Relaxed surfaces of Ge16Ni45Ag14 (P-3)

Miller indices refer to the conventional cell with roughly a = 5.0 Å, c = 43.1 Å. A slab's termination, or an adsorbate's site, needn't be the most stable one. Unless it was free, the lattice is the bulk crystal's, which may come from another functional.

A (0001) slab (14 Ag, 16 Ge and 45 Ni atoms), relaxed in RPBE with the first 63 atoms held:
75
Lattice="5.0992 0 0 -2.5496 4.4161 0 0 0 55.8727" pbc="T T F"
Ag 2.55 1.472 12.064
Ag 0 0 12.202
Ag 0 2.944 12.162
Ni 0.001 1.479 14.56
Ni -1.269 3.676 14.56
Ni 1.268 3.678 14.56
Ge 2.55 1.472 14.701
Ge 0 0 16.634
Ni -1.264 2.214 16.681
Ni 1.264 2.214 16.681
Ni 0 4.404 16.681
Ni 1.271 0.734 18.75
Ni 3.828 0.734 18.75
Ni 2.55 2.948 18.75
Ge 0 2.944 18.777
Ni 0 1.47 20.843
Ge 2.55 1.472 20.83
Ni -1.277 3.681 20.843
Ni 1.277 3.681 20.843
Ge 0 0 22.93
Ni 2.55 0.001 22.924
Ni 1.276 2.207 22.924
Ni 3.823 2.207 22.924
Ni 1.275 0.736 25.01
Ni 3.824 0.736 25.01
Ge 0 2.944 25.007
Ni 2.55 2.944 25.01
Ni 0 1.472 27.094
Ge 2.55 1.472 27.095
Ni -1.275 3.68 27.094
Ni 1.275 3.68 27.094
Ge 0 0 29.179
Ni 2.55 0 29.179
Ni -1.275 2.208 29.179
Ni 1.275 2.208 29.179
Ni 1.275 0.736 31.263
Ni 3.824 0.736 31.263
Ge 0 2.944 31.262
Ni 2.55 2.944 31.263
Ni 0 1.472 33.347
Ni -1.275 3.68 33.347
Ni 1.275 3.68 33.347
Ge 2.55 1.472 33.351
Ge 0 0 35.427
Ni -1.274 2.209 35.433
Ni 1.274 2.209 35.433
Ni 0 4.415 35.433
Ni 1.273 0.735 37.514
Ni 3.826 0.735 37.514
Ge 0 2.944 37.527
Ni 2.55 2.946 37.514
Ni 0 1.468 39.608
Ge 2.55 1.472 39.581
Ni -1.278 3.682 39.608
Ni 1.279 3.682 39.608
Ge 0 0 41.724
Ni 2.55 0.012 41.676
Ni 1.285 2.202 41.676
Ni 3.814 2.202 41.676
Ge 0 2.944 43.656
Ni 1.281 0.738 43.798
Ni 3.819 0.74 43.798
Ni 2.548 2.937 43.798
Ag 2.55 1.472 7.198
Ag 0 2.944 7.22
Ge 0 0 7.338
Ag 3.421 0.001 9.698
Ag 0.84 1.453 9.698
Ag 3.388 2.962 9.698
Ag 0 0 46.153
Ag 2.55 1.472 46.175
Ag 0 2.944 46.282
Ag 1.687 0.007 48.652
Ag 4.25 1.458 48.652
Ag 1.712 2.951 48.652

A (0001) slab with C added as an adsorbate (14 Ag, 1 C, 16 Ge and 45 Ni atoms), relaxed in RPBE with the first 69 atoms held:
76
Lattice="5.0992 0 0 -2.5496 4.4161 0 0 0 55.8727" pbc="T T F"
Ag 1.687 0.007 5.971
Ag 4.25 1.458 5.971
Ag 1.712 2.951 5.971
Ag 0 2.944 8.34
Ag 2.55 1.472 8.448
Ag 0 0 8.47
Ni 1.281 0.738 10.825
Ni 3.819 0.74 10.825
Ni 2.548 2.937 10.825
Ge 0 2.944 10.966
Ge 0 0 12.899
Ni 2.55 0.012 12.947
Ni 1.285 2.202 12.947
Ni 3.814 2.202 12.947
Ni 0 1.468 15.015
Ge 2.55 1.472 15.042
Ni -1.278 3.682 15.015
Ni 1.279 3.682 15.015
Ni 1.273 0.735 17.108
Ni 3.826 0.735 17.108
Ge 0 2.944 17.095
Ni 2.55 2.946 17.108
Ge 0 0 19.195
Ni -1.274 2.209 19.189
Ni 1.274 2.209 19.189
Ni 0 4.415 19.189
Ni 0 1.472 21.276
Ge 2.55 1.472 21.272
Ni -1.275 3.68 21.276
Ni 1.275 3.68 21.276
Ni 1.275 0.736 23.359
Ni 3.824 0.736 23.359
Ge 0 2.944 23.36
Ni 2.55 2.944 23.359
Ge 0 0 25.444
Ni 2.55 0 25.444
Ni -1.275 2.208 25.444
Ni 1.275 2.208 25.444
Ni 0 1.472 27.529
Ge 2.55 1.472 27.528
Ni -1.275 3.68 27.529
Ni 1.275 3.68 27.529
Ni 1.275 0.736 29.612
Ni 3.824 0.736 29.612
Ge 0 2.944 29.616
Ni 2.55 2.944 29.612
Ge 0 0 31.693
Ni 2.55 0.001 31.699
Ni 1.276 2.207 31.699
Ni 3.823 2.207 31.699
Ni 0 1.47 33.78
Ge 2.55 1.472 33.793
Ni -1.277 3.681 33.78
Ni 1.277 3.681 33.78
Ge 0 2.944 35.846
Ni 1.271 0.734 35.873
Ni 3.828 0.734 35.873
Ni 2.55 2.948 35.873
Ni -1.264 2.214 37.941
Ni 1.264 2.214 37.941
Ni 0 4.404 37.941
Ge 0 0 37.989
Ge 2.55 1.472 39.922
Ni 0.001 1.479 40.063
Ni -1.269 3.676 40.063
Ni 1.268 3.678 40.063
Ag 0 0 42.42
Ag 0 2.944 42.461
Ag 2.55 1.472 42.559
Ag -1.69 2.976 44.848
Ag 3.412 0.019 44.95
Ag 0.854 1.489 44.951
Ge 2.691 4.145 47.185
Ag 2.392 1.501 47.649
Ag 0.025 3.073 47.599
C 4.438 1.111 48.133

A (0001) slab with C added as an adsorbate (14 Ag, 1 C, 16 Ge and 45 Ni atoms), relaxed in RPBE with the first 69 atoms held:
76
Lattice="5.0992 0 0 -2.5496 4.4161 0 0 0 55.8727" pbc="T T F"
Ag 1.687 0.007 5.971
Ag 4.25 1.458 5.971
Ag 1.712 2.951 5.971
Ag 0 2.944 8.34
Ag 2.55 1.472 8.448
Ag 0 0 8.47
Ni 1.281 0.738 10.825
Ni 3.819 0.74 10.825
Ni 2.548 2.937 10.825
Ge 0 2.944 10.966
Ge 0 0 12.899
Ni 2.55 0.012 12.947
Ni 1.285 2.202 12.947
Ni 3.814 2.202 12.947
Ni 0 1.468 15.015
Ge 2.55 1.472 15.042
Ni -1.278 3.682 15.015
Ni 1.279 3.682 15.015
Ni 1.273 0.735 17.108
Ni 3.826 0.735 17.108
Ge 0 2.944 17.095
Ni 2.55 2.946 17.108
Ge 0 0 19.195
Ni -1.274 2.209 19.189
Ni 1.274 2.209 19.189
Ni 0 4.415 19.189
Ni 0 1.472 21.276
Ge 2.55 1.472 21.272
Ni -1.275 3.68 21.276
Ni 1.275 3.68 21.276
Ni 1.275 0.736 23.359
Ni 3.824 0.736 23.359
Ge 0 2.944 23.36
Ni 2.55 2.944 23.359
Ge 0 0 25.444
Ni 2.55 0 25.444
Ni -1.275 2.208 25.444
Ni 1.275 2.208 25.444
Ni 0 1.472 27.529
Ge 2.55 1.472 27.528
Ni -1.275 3.68 27.529
Ni 1.275 3.68 27.529
Ni 1.275 0.736 29.612
Ni 3.824 0.736 29.612
Ge 0 2.944 29.616
Ni 2.55 2.944 29.612
Ge 0 0 31.693
Ni 2.55 0.001 31.699
Ni 1.276 2.207 31.699
Ni 3.823 2.207 31.699
Ni 0 1.47 33.78
Ge 2.55 1.472 33.793
Ni -1.277 3.681 33.78
Ni 1.277 3.681 33.78
Ge 0 2.944 35.846
Ni 1.271 0.734 35.873
Ni 3.828 0.734 35.873
Ni 2.55 2.948 35.873
Ni -1.264 2.214 37.941
Ni 1.264 2.214 37.941
Ni 0 4.404 37.941
Ge 0 0 37.989
Ge 2.55 1.472 39.922
Ni 0.001 1.479 40.063
Ni -1.269 3.676 40.063
Ni 1.268 3.678 40.063
Ag 0 0 42.42
Ag 0 2.944 42.461
Ag 2.55 1.472 42.559
Ag 0.849 1.418 44.918
Ag 3.406 2.918 44.908
Ag 0.881 4.37 44.908
C 3.044 3.531 46.996
Ag 2.396 1.485 47.52
Ag 0.041 3.068 47.499
Ge 4.847 0.412 48.126

A (0001) slab with CH3 added as an adsorbate (14 Ag, 1 C, 16 Ge, 3 H and 45 Ni atoms), relaxed in RPBE with the first 69 atoms held:
79
Lattice="5.0992 0 0 -2.5496 4.4161 0 0 0 55.8727" pbc="T T F"
Ag 1.687 0.007 5.971
Ag 4.25 1.458 5.971
Ag 1.712 2.951 5.971
Ag 0 2.944 8.34
Ag 2.55 1.472 8.448
Ag 0 0 8.47
Ni 1.281 0.738 10.825
Ni 3.819 0.74 10.825
Ni 2.548 2.937 10.825
Ge 0 2.944 10.966
Ge 0 0 12.899
Ni 2.55 0.012 12.947
Ni 1.285 2.202 12.947
Ni 3.814 2.202 12.947
Ni 0 1.468 15.015
Ge 2.55 1.472 15.042
Ni -1.278 3.682 15.015
Ni 1.279 3.682 15.015
Ni 1.273 0.735 17.108
Ni 3.826 0.735 17.108
Ge 0 2.944 17.095
Ni 2.55 2.946 17.108
Ge 0 0 19.195
Ni -1.274 2.209 19.189
Ni 1.274 2.209 19.189
Ni 0 4.415 19.189
Ni 0 1.472 21.276
Ge 2.55 1.472 21.272
Ni -1.275 3.68 21.276
Ni 1.275 3.68 21.276
Ni 1.275 0.736 23.359
Ni 3.824 0.736 23.359
Ge 0 2.944 23.36
Ni 2.55 2.944 23.359
Ge 0 0 25.444
Ni 2.55 0 25.444
Ni -1.275 2.208 25.444
Ni 1.275 2.208 25.444
Ni 0 1.472 27.529
Ge 2.55 1.472 27.528
Ni -1.275 3.68 27.529
Ni 1.275 3.68 27.529
Ni 1.275 0.736 29.612
Ni 3.824 0.736 29.612
Ge 0 2.944 29.616
Ni 2.55 2.944 29.612
Ge 0 0 31.693
Ni 2.55 0.001 31.699
Ni 1.276 2.207 31.699
Ni 3.823 2.207 31.699
Ni 0 1.47 33.78
Ge 2.55 1.472 33.793
Ni -1.277 3.681 33.78
Ni 1.277 3.681 33.78
Ge 0 2.944 35.846
Ni 1.271 0.734 35.873
Ni 3.828 0.734 35.873
Ni 2.55 2.948 35.873
Ni -1.264 2.214 37.941
Ni 1.264 2.214 37.941
Ni 0 4.404 37.941
Ge 0 0 37.989
Ge 2.55 1.472 39.922
Ni 0.001 1.479 40.063
Ni -1.269 3.676 40.063
Ni 1.268 3.678 40.063
Ag 0 0 42.42
Ag 0 2.944 42.461
Ag 2.55 1.472 42.559
Ag 0.835 1.464 44.91
Ag -1.702 2.957 44.912
Ag 0.86 4.408 44.912
Ag 2.545 1.469 47.4
Ag -0.005 2.941 47.396
Ge 2.543 4.411 47.991
C 2.529 4.405 50.059
H 4.578 0.894 50.426
H 1.991 3.519 50.418
H -1.54 4.382 50.436

A (0001) slab with CH3 added as an adsorbate (14 Ag, 1 C, 16 Ge, 3 H and 45 Ni atoms), relaxed in RPBE with the first 69 atoms held:
79
Lattice="5.0992 0 0 -2.5496 4.4161 0 0 0 55.8727" pbc="T T F"
Ag 2.55 1.472 5.948
Ag 0 2.944 5.97
Ge 0 0 6.088
Ag 3.421 0.001 8.448
Ag 0.84 1.453 8.448
Ag 3.388 2.962 8.448
Ag 2.55 1.472 10.814
Ag 0 2.944 10.912
Ag 0 0 10.952
Ni 0.001 1.479 13.31
Ni -1.269 3.676 13.31
Ni 1.268 3.678 13.31
Ge 2.55 1.472 13.451
Ge 0 0 15.384
Ni -1.264 2.214 15.431
Ni 1.264 2.214 15.431
Ni 0 4.404 15.431
Ni 1.271 0.734 17.5
Ni 3.828 0.734 17.5
Ge 0 2.944 17.527
Ni 2.55 2.948 17.5
Ni 0 1.47 19.593
Ge 2.55 1.472 19.58
Ni -1.277 3.681 19.593
Ni 1.277 3.681 19.593
Ge 0 0 21.68
Ni 2.55 0.001 21.674
Ni 1.276 2.207 21.674
Ni 3.823 2.207 21.674
Ni 1.275 0.736 23.76
Ni 3.824 0.736 23.76
Ge 0 2.944 23.757
Ni 2.55 2.944 23.76
Ni 0 1.472 25.844
Ge 2.55 1.472 25.845
Ni -1.275 3.68 25.844
Ni 1.275 3.68 25.844
Ge 0 0 27.929
Ni 2.55 0 27.929
Ni -1.275 2.208 27.929
Ni 1.275 2.208 27.929
Ni 1.275 0.736 30.013
Ni 3.824 0.736 30.013
Ge 0 2.944 30.012
Ni 2.55 2.944 30.013
Ni 0 1.472 32.097
Ge 2.55 1.472 32.101
Ni -1.275 3.68 32.097
Ni 1.275 3.68 32.097
Ge 0 0 34.177
Ni -1.274 2.209 34.183
Ni 1.274 2.209 34.183
Ni 0 4.415 34.183
Ni 1.273 0.735 36.264
Ni 3.826 0.735 36.264
Ge 0 2.944 36.277
Ni 2.55 2.946 36.264
Ge 2.55 1.472 38.331
Ni 0 1.468 38.358
Ni -1.278 3.682 38.358
Ni 1.279 3.682 38.358
Ni 2.55 0.012 40.426
Ni 1.285 2.202 40.426
Ni 3.814 2.202 40.426
Ge 0 0 40.474
Ge 0 2.944 42.406
Ni 1.281 0.738 42.548
Ni 3.819 0.74 42.548
Ni 2.548 2.937 42.548
Ag 2.631 1.356 44.936
Ag 2.622 4.283 44.908
Ag 0.143 2.786 45.058
Ag 4.284 1.254 47.339
Ag -0.828 4.232 47.322
Ag 1.754 2.714 47.607
C 1.992 2.5 49.793
H 2.485 1.565 50.076
H 2.573 3.36 50.14
H 0.973 2.531 50.194

A (0001) slab (14 Ag, 16 Ge and 45 Ni atoms), relaxed in RPBE with the first 69 atoms held:
75
Lattice="5.0992 0 0 -2.5496 4.4161 0 0 0 55.8727" pbc="T T F"
Ag 1.687 0.007 5.971
Ag 4.25 1.458 5.971
Ag 1.712 2.951 5.971
Ag 0 2.944 8.34
Ag 2.55 1.472 8.448
Ag 0 0 8.47
Ni 1.281 0.738 10.825
Ni 3.819 0.74 10.825
Ni 2.548 2.937 10.825
Ge 0 2.944 10.966
Ge 0 0 12.899
Ni 2.55 0.012 12.947
Ni 1.285 2.202 12.947
Ni 3.814 2.202 12.947
Ni 0 1.468 15.015
Ge 2.55 1.472 15.042
Ni -1.278 3.682 15.015
Ni 1.279 3.682 15.015
Ni 1.273 0.735 17.108
Ni 3.826 0.735 17.108
Ge 0 2.944 17.095
Ni 2.55 2.946 17.108
Ge 0 0 19.195
Ni -1.274 2.209 19.189
Ni 1.274 2.209 19.189
Ni 0 4.415 19.189
Ni 0 1.472 21.276
Ge 2.55 1.472 21.272
Ni -1.275 3.68 21.276
Ni 1.275 3.68 21.276
Ni 1.275 0.736 23.359
Ni 3.824 0.736 23.359
Ge 0 2.944 23.36
Ni 2.55 2.944 23.359
Ge 0 0 25.444
Ni 2.55 0 25.444
Ni -1.275 2.208 25.444
Ni 1.275 2.208 25.444
Ni 0 1.472 27.529
Ge 2.55 1.472 27.528
Ni -1.275 3.68 27.529
Ni 1.275 3.68 27.529
Ni 1.275 0.736 29.612
Ni 3.824 0.736 29.612
Ge 0 2.944 29.616
Ni 2.55 2.944 29.612
Ge 0 0 31.693
Ni 2.55 0.001 31.699
Ni 1.276 2.207 31.699
Ni 3.823 2.207 31.699
Ni 0 1.47 33.78
Ge 2.55 1.472 33.793
Ni -1.277 3.681 33.78
Ni 1.277 3.681 33.78
Ge 0 2.944 35.846
Ni 1.271 0.734 35.873
Ni 3.828 0.734 35.873
Ni 2.55 2.948 35.873
Ni -1.264 2.214 37.941
Ni 1.264 2.214 37.941
Ni 0 4.404 37.941
Ge 0 0 37.989
Ge 2.55 1.472 39.922
Ni 0.001 1.479 40.063
Ni -1.269 3.676 40.063
Ni 1.268 3.678 40.063
Ag 0 0 42.42
Ag 0 2.944 42.461
Ag 2.55 1.472 42.559
Ag 3.419 0.008 44.918
Ag 0.843 1.463 44.92
Ag -1.708 2.966 44.914
Ge 0.001 0.009 47.268
Ag 0.001 2.961 47.419
Ag 2.551 1.489 47.46
